Relaxed surfaces of Ni6ZnGa8 (R-3)

Miller indices refer to the conventional cell with roughly a = 7.1 Å, c = 14.7 Å. A slab's termination, or an adsorbate's site, needn't be the most stable one. Unless it was free, the lattice is the bulk crystal's, which may come from another functional.

A (0001) slab (16 Ga, 12 Ni and 2 Zn atoms), relaxed in RPBE:
30
Lattice="7.1373 0 0 -3.5686 6.1811 0 0 0 22.4705" pbc="T T F"
Ga -1.145 1.993 7.059
Ga 2.415 4.193 7.059
Ga -1.27 6.176 7.059
Ni 4.732 0.002 7.996
Ni 1.204 2.082 7.996
Ni 4.77 4.097 7.996
Ga 3.569 2.06 8.64
Ga 0 4.121 8.649
Zn 0 0 8.751
Ni 2.422 0 9.547
Ni -1.211 2.097 9.547
Ni 2.358 4.084 9.547
Ga 4.806 0.009 10.473
Ga 1.173 2.014 10.473
Ga 4.726 4.158 10.473
Ga -1.173 2.107 11.997
Ga 2.331 4.112 11.997
Ga -1.158 6.144 11.997
Ni 4.779 0.037 12.923
Ni 1.211 2.024 12.923
Ni 4.715 4.12 12.923
Zn 0 4.121 13.719
Ga 0 0 13.822
Ga 3.569 2.06 13.831
Ni 2.367 0.024 14.475
Ni 5.933 2.038 14.475
Ni 2.406 4.119 14.475
Ga 1.145 2.127 15.412
Ga -2.299 4.126 15.412
Ga 1.154 6.109 15.412

A (0001) slab with H added as an adsorbate (16 Ga, 1 H, 12 Ni and 2 Zn atoms), relaxed in RPBE with the first 15 atoms held:
31
Lattice="7.1373 0 0 -3.5686 6.1811 0 0 0 22.4705" pbc="T T F"
Ga -1.145 1.993 5.809
Ga 2.415 4.193 5.809
Ga -1.27 6.176 5.809
Ni 4.732 0.002 6.746
Ni 1.204 2.082 6.746
Ni 4.77 4.097 6.746
Ga 3.569 2.06 7.39
Ga 0 4.121 7.399
Zn 0 0 7.501
Ni 2.422 0 8.297
Ni -1.211 2.097 8.297
Ni 2.358 4.084 8.297
Ga 4.806 0.009 9.223
Ga 1.173 2.014 9.223
Ga 4.726 4.158 9.223
Ga -1.173 2.11 10.751
Ga 2.332 4.111 10.751
Ga -1.164 6.157 10.761
Ni 4.754 0.021 11.675
Ni 1.21 2.032 11.682
Ni 4.747 4.135 11.676
Ga 3.574 2.05 12.499
Zn 0.002 4.125 12.483
Ga -3.557 6.174 12.481
Ni 5.948 2.019 13.23
Ni 2.421 4.099 13.232
Ni 2.386 0.001 13.304
Ga 4.775 4.038 14.137
Ga 1.272 6.124 14.138
Ga 1.118 2.181 14.164
H 2.027 0.586 14.729

A (0001) slab with H added as an adsorbate (16 Ga, 1 H, 12 Ni and 2 Zn atoms), relaxed in RPBE with the first 15 atoms held:
31
Lattice="7.1373 0 0 -3.5686 6.1811 0 0 0 22.4705" pbc="T T F"
Ga -1.145 1.993 5.809
Ga 2.415 4.193 5.809
Ga -1.27 6.176 5.809
Ni 4.732 0.002 6.746
Ni 1.204 2.082 6.746
Ni 4.77 4.097 6.746
Ga 3.569 2.06 7.39
Ga 0 4.121 7.399
Zn 0 0 7.501
Ni 2.422 0 8.297
Ni -1.211 2.097 8.297
Ni 2.358 4.084 8.297
Ga 4.806 0.009 9.223
Ga 1.173 2.014 9.223
Ga 4.726 4.158 9.223
Ga -1.179 2.091 10.745
Ga 2.334 4.12 10.749
Ga -1.143 6.149 10.749
Ni 1.217 2.026 11.652
Ni 4.725 4.123 11.651
Ni 4.789 0.04 11.821
Zn 0.015 4.136 12.493
Ga 7.123 0.001 12.64
Ga 3.588 2.043 12.658
Ni 2.341 0.019 13.181
Ni -1.168 2.086 13.169
Ni 2.425 4.09 13.181
Ga 1.15 2.15 14.143
Ga -2.273 4.132 14.142
Ga 1.096 6.003 14.297
H 4.804 0.059 15.839

A (0001) slab with CO added as an adsorbate (1 C, 16 Ga, 12 Ni, 1 O and 2 Zn atoms), relaxed in RPBE with the first 15 atoms held:
32
Lattice="7.1373 0 0 -3.5686 6.1811 0 0 0 22.4705" pbc="T T F"
Ga -1.145 1.993 5.809
Ga 2.415 4.193 5.809
Ga -1.27 6.176 5.809
Ni 4.732 0.002 6.746
Ni 1.204 2.082 6.746
Ni 4.77 4.097 6.746
Ga 3.569 2.06 7.39
Ga 0 4.121 7.399
Zn 0 0 7.501
Ni 2.422 0 8.297
Ni -1.211 2.097 8.297
Ni 2.358 4.084 8.297
Ga 4.806 0.009 9.223
Ga 1.173 2.014 9.223
Ga 4.726 4.158 9.223
Ga 2.335 4.106 10.73
Ga -1.156 6.147 10.73
Ga -1.179 2.098 10.752
Ni 4.785 0.044 11.703
Ni 1.188 2.028 11.679
Ni 4.731 4.103 11.679
Ga 7.114 0.029 12.436
Zn -0.018 4.089 12.359
Ga 3.609 2.055 12.457
Ni 2.363 0.034 13.195
Ni 2.416 4.117 13.195
Ni -1.187 2.065 13.396
Ga 1.405 2.103 14.138
Ga -2.455 4.346 14.141
Ga 0.988 5.823 14.17
C 5.91 1.994 15.171
O 5.885 1.959 16.341
